Relaxed crystal structures

SbSe3 (I4/mmm), relaxed in r2SCAN+rVV10:
{"group": "I4/mmm", "cell": {"a": 3.928, "c": 12.794}, "sites": [["Sb", "2a", 0, 0, 0], ["Se", "2b", 0, 0, 0.5], ["Se", "4e", 0, 0, 0.234]]}

SbSe3 (C2), relaxed in r2SCAN+rVV10:
{"group": "C2", "cell": {"a": 6.856, "b": 4.156, "c": 14.823, "beta": 97.34}, "sites": [["Sb", "4c", 0.4404, 0.755, 0.3036], ["Se", "4c", 0.1406, 0.1241, 0.0555], ["Se", "4c", 0.044, 0.7896, 0.182], ["Se", "4c", 0.8004, 0.8119, 0.4112]]}

SbSe3 (C2), relaxed in r2SCAN+rVV10:
{"group": "C2", "cell": {"a": 19.988, "b": 4.23, "c": 6.287, "beta": 113.41}, "sites": [["Sb", "4c", 0.8282, 0.25, 0.9569], ["Se", "4c", 0.7202, 0.8517, 0.7234], ["Se", "4c", 0.9197, 0.8346, 0.2479], ["Se", "4c", 0.0194, 0.0918, 0.2024]]}

SbSe3 (C2), relaxed in r2SCAN+rVV10:
{"group": "C2", "cell": {"a": 7.023, "b": 4.073, "c": 147.533, "beta": 90.81}, "sites": [["Se", "2a", 0, 0.5833, 0], ["Se", "4c", 0.8844, -0.0592, 0.0117], ["Se", "4c", 0.1272, -0.0592, 0.0234], ["Se", "4c", 0.0116, 0.5833, 0.0352], ["Se", "4c", 0.896, -0.0591, 0.0469], ["Se", "4c", 0.1388, -0.059, 0.0586], ["Se", "4c", 0.0232, 0.5835, 0.0703], ["Se", "4c", 0.9077, -0.0588, 0.0821], ["Se", "4c", 0.1505, -0.0584, 0.0938], ["Se", "4c", 0.0351, 0.5842, 0.1055], ["Se", "4c", 0.9201, -0.0571, 0.1172], ["Se", "4c", 0.163, -0.0556, 0.1289], ["Se", "4c", 0.0487, 0.5877, 0.1407], ["Se", "4c", 0.939, -0.044, 0.1524], ["Se", "4c", 0.1826, -0.0189, 0.1639], ["Se", "4c", 0.0416, 0.6714, 0.1764], ["Sb", "4c", 0.3961, 0.6455, 0.1885], ["Se", "4c", 0.7281, 0.7018, 0.1992], ["Se", "4c", 0.0695, 0.7576, 0.2177], ["Sb", "4c", 0.4056, 0.7558, 0.228], ["Se", "4c", 0.7443, 0.7593, 0.2407], ["Sb", "4c", 0.0819, 0.7581, 0.2533], ["Se", "4c", 0.4189, 0.7597, 0.2637], ["Se", "4c", 0.7589, 0.7613, 0.2825], ["Sb", "4c", 0.0955, 0.7612, 0.2929], ["Se", "4c", 0.4334, 0.7613, 0.3055], ["Sb", "4c", 0.7713, 0.7612, 0.3181], ["Se", "4c", 0.108, 0.7613, 0.3285], ["Se", "4c", 0.4478, 0.7612, 0.3473], ["Sb", "4c", 0.7844, 0.7611, 0.3577], ["Se", "4c", 0.1223, 0.7612, 0.3703], ["Sb", "4c", 0.4602, 0.7611, 0.383], ["Se", "4c", 0.7968, 0.7611, 0.3933], ["Se", "4c", 0.1366, 0.761, 0.4122], ["Sb", "4c", 0.4733, 0.761, 0.4225], ["Se", "4c", 0.8111, 0.761, 0.4352], ["Sb", "4c", 0.149, 0.761, 0.4478], ["Se", "4c", 0.4857, 0.761, 0.4582], ["Se", "4c", 0.8255, 0.761, 0.477], ["Sb", "4c", 0.1621, 0.761, 0.4874], ["Se", "2b", 0, 0.261, 0.5]]}

SbSe3 (R-3), relaxed in r2SCAN+rVV10:
{"group": "R-3", "cell": {"a": 7.441, "c": 14.392}, "sites": [["Sb", "6c", 0, 0, 0.3271], ["Se", "18f", 0.3102, 0.0919, 0.0906]]}

SbSe3 (P21/m), relaxed in r2SCAN+rVV10:
{"group": "P2_1/m", "cell": {"a": 11.256, "b": 4.037, "c": 10.034, "beta": 104.87}, "sites": [["Sb", "2e", 0.163, 0.25, 0.611], ["Sb", "2e", 0.5932, 0.25, 0.689], ["Se", "2e", 0.3758, 0.25, 0.5191], ["Se", "2e", 0.89, 0.25, 0.5794], ["Se", "2e", 0.1411, 0.25, 0.0419], ["Se", "2e", 0.4793, 0.25, 0.1524], ["Se", "2e", 0.6918, 0.25, 0.1785], ["Se", "2e", 0.9976, 0.25, 0.1524]]}

SbSe2 (C2/m), relaxed in r2SCAN+rVV10:
{"group": "C2/m", "cell": {"a": 14.603, "b": 4.047, "c": 11.841, "beta": 83.53}, "sites": [["Sb", "4i", 0.3012, 0, 0.3696], ["Sb", "4i", 0.3661, 0, 0.0064], ["Se", "4i", 0.2078, 0, 0.1307], ["Se", "4i", 0.3368, 0, 0.5791], ["Se", "4i", 0.0468, 0, 0.8629], ["Se", "4i", 0.0573, 0, 0.6616]]}

SbSe3 (P21), relaxed in r2SCAN+rVV10:
{"group": "P2_1", "cell": {"a": 11.626, "b": 4.056, "c": 11.413, "beta": 121.28}, "sites": [["Sb", "2a", 0.1688, 0.25, 0.5818], ["Sb", "2a", 0.5744, 0.1972, 0.6831], ["Se", "2a", 0.3493, 0.2144, 0.4494], ["Se", "2a", 0.9694, 0.236, 0.6242], ["Se", "2a", 0.13, 0.2329, -0.001], ["Se", "2a", 0.4939, 0.2089, 0.1805], ["Se", "2a", 0.711, 0.233, 0.209], ["Se", "2a", 0.0721, 0.3169, 0.1526]]}

SbSe3 (P1), relaxed in r2SCAN+rVV10:
{"group": "P1", "cell": {"a": 4.065, "b": 10.329, "c": 32.105, "alpha": 87.18, "beta": 91.79, "gamma": 81.01}, "sites": [["Se", "1a", 0, 0, 0], ["Se", "1a", 0.3198, 0.3293, 0.002], ["Se", "1a", 0.6672, 0.6633, -0.0006], ["Sb", "1a", 0.8994, 0.2116, 0.0507], ["Sb", "1a", 0.2285, 0.5461, 0.0488], ["Sb", "1a", 0.5715, 0.879, 0.0478], ["Se", "1a", 0.7907, 0.4294, 0.1076], ["Se", "1a", 0.1198, 0.7636, 0.1078], ["Se", "1a", 0.4508, 0.0943, 0.1087], ["Sb", "1a", 0.0165, -0.0225, 0.1674], ["Sb", "1a", 0.3454, 0.3117, 0.1675], ["Sb", "1a", 0.6815, 0.646, 0.1671], ["Se", "1a", 0.9147, 0.1941, 0.216], ["Se", "1a", 0.2437, 0.5279, 0.2158], ["Se", "1a", 0.5789, 0.8595, 0.2161], ["Se", "1a", 0.8073, 0.4059, 0.3044], ["Se", "1a", 0.1444, 0.7396, 0.3041], ["Se", "1a", 0.4798, 0.0717, 0.3043], ["Sb", "1a", 0.0388, -0.0458, 0.353], ["Sb", "1a", 0.3773, 0.2879, 0.3532], ["Sb", "1a", 0.7051, 0.6216, 0.3529], ["Se", "1a", 0.9315, 0.1698, 0.4119], ["Se", "1a", 0.2727, 0.5047, 0.4115], ["Se", "1a", 0.6035, 0.8367, 0.4122], ["Sb", "1a", 0.8214, 0.3861, 0.4703], ["Sb", "1a", 0.1478, 0.7212, 0.4715], ["Sb", "1a", 0.4936, 0.0543, 0.4719], ["Se", "1a", 0.0538, -0.0637, 0.5206], ["Se", "1a", 0.4022, 0.2697, 0.5194], ["Se", "1a", 0.7233, 0.5991, 0.5194], ["Se", "1a", 0.3845, 1.0001, 0.634], ["Se", "1a", 0.9784, 0.1856, 0.6106], ["Se", "1a", 0.0785, 0.3373, 0.6615], ["Se", "1a", 0.3689, 0.5004, 0.6307], ["Se", "1a", 0.9834, 0.6935, 0.6099], ["Se", "1a", 0.0912, 0.8363, 0.6635], ["Se", "1a", 1.1019, -0.0369, 0.7558], ["Se", "1a", 0.7063, 0.1517, 0.7314], ["Se", "1a", 0.8046, 0.299, 0.7836], ["Se", "1a", 1.1059, 0.462, 0.7553], ["Se", "1a", 0.7099, 0.65, 0.7305], ["Se", "1a", 0.7991, 0.7988, 0.7828], ["Se", "1a", 0.7541, 0.0508, 0.8617], ["Se", "1a", 0.3752, 0.2366, 0.883], ["Se", "1a", 0.6831, 0.3918, 0.9113], ["Se", "1a", 0.7466, 0.5542, 0.8583], ["Se", "1a", 0.3624, 0.736, 0.8808], ["Se", "1a", 0.6702, 0.8844, 0.9128]]}

SbSe3 (C2), relaxed in r2SCAN+rVV10:
{"group": "C2", "cell": {"a": 6.858, "b": 4.005, "c": 15.3, "beta": 99.41}, "sites": [["Se", "2a", 0, 0.1, 0], ["Se", "4c", 0.375, -0.0375, 0.1016], ["Se", "4c", 0.7453, -0.1477, 0.2691], ["Sb", "4c", 0.1181, -0.1315, 0.3734], ["Se", "2b", 0, 0.3479, 0.5]]}

SbSe3 (P-1), relaxed in r2SCAN+rVV10:
{"group": "P-1", "cell": {"a": 4.046, "b": 7.996, "c": 21.527, "alpha": 98.28, "beta": 95.08, "gamma": 91.27}, "sites": [["Sb", "2i", 0.1272, 0.0086, 0.1792], ["Sb", "2i", 0.2857, 0.1279, 0.573], ["Sb", "2i", 0.3343, 0.7154, 0.6798], ["Se", "2i", 0.1517, 0.2808, 0.9718], ["Se", "2i", 0.1397, 0.0225, 0.3], ["Se", "2i", 0.1663, 0.5371, 0.317], ["Se", "2i", 0.1975, 0.6172, 0.4282], ["Se", "2i", 0.2302, 0.1333, 0.4528], ["Se", "2i", 0.4021, 0.7292, 0.8011], ["Se", "2i", 0.4207, 0.2415, 0.8056], ["Se", "2i", 0.4828, 0.4123, 0.9055], ["Se", "2i", 0.4803, 0.8664, 0.966]]}

SbSe3 (P-1), relaxed in r2SCAN:
{"group": "P-1", "cell": {"a": 4.151, "b": 8.172, "c": 22.039, "alpha": 99.72, "beta": 93.95, "gamma": 92.14}, "sites": [["Sb", "2i", 0.1751, 0.0145, 0.1828], ["Sb", "2i", 0.245, 0.1272, 0.5715], ["Sb", "2i", 0.2743, 0.7106, 0.6807], ["Se", "2i", 0.1821, 0.2772, 0.9717], ["Se", "2i", 0.1487, 0.0325, 0.3001], ["Se", "2i", 0.186, 0.5379, 0.3184], ["Se", "2i", 0.1906, 0.6239, 0.427], ["Se", "2i", 0.2326, 0.1292, 0.4545], ["Se", "2i", 0.371, 0.7285, 0.7987], ["Se", "2i", 0.409, 0.232, 0.8065], ["Se", "2i", 0.5068, 0.3991, 0.9047], ["Se", "2i", 0.4753, 0.8642, 0.9682]]}
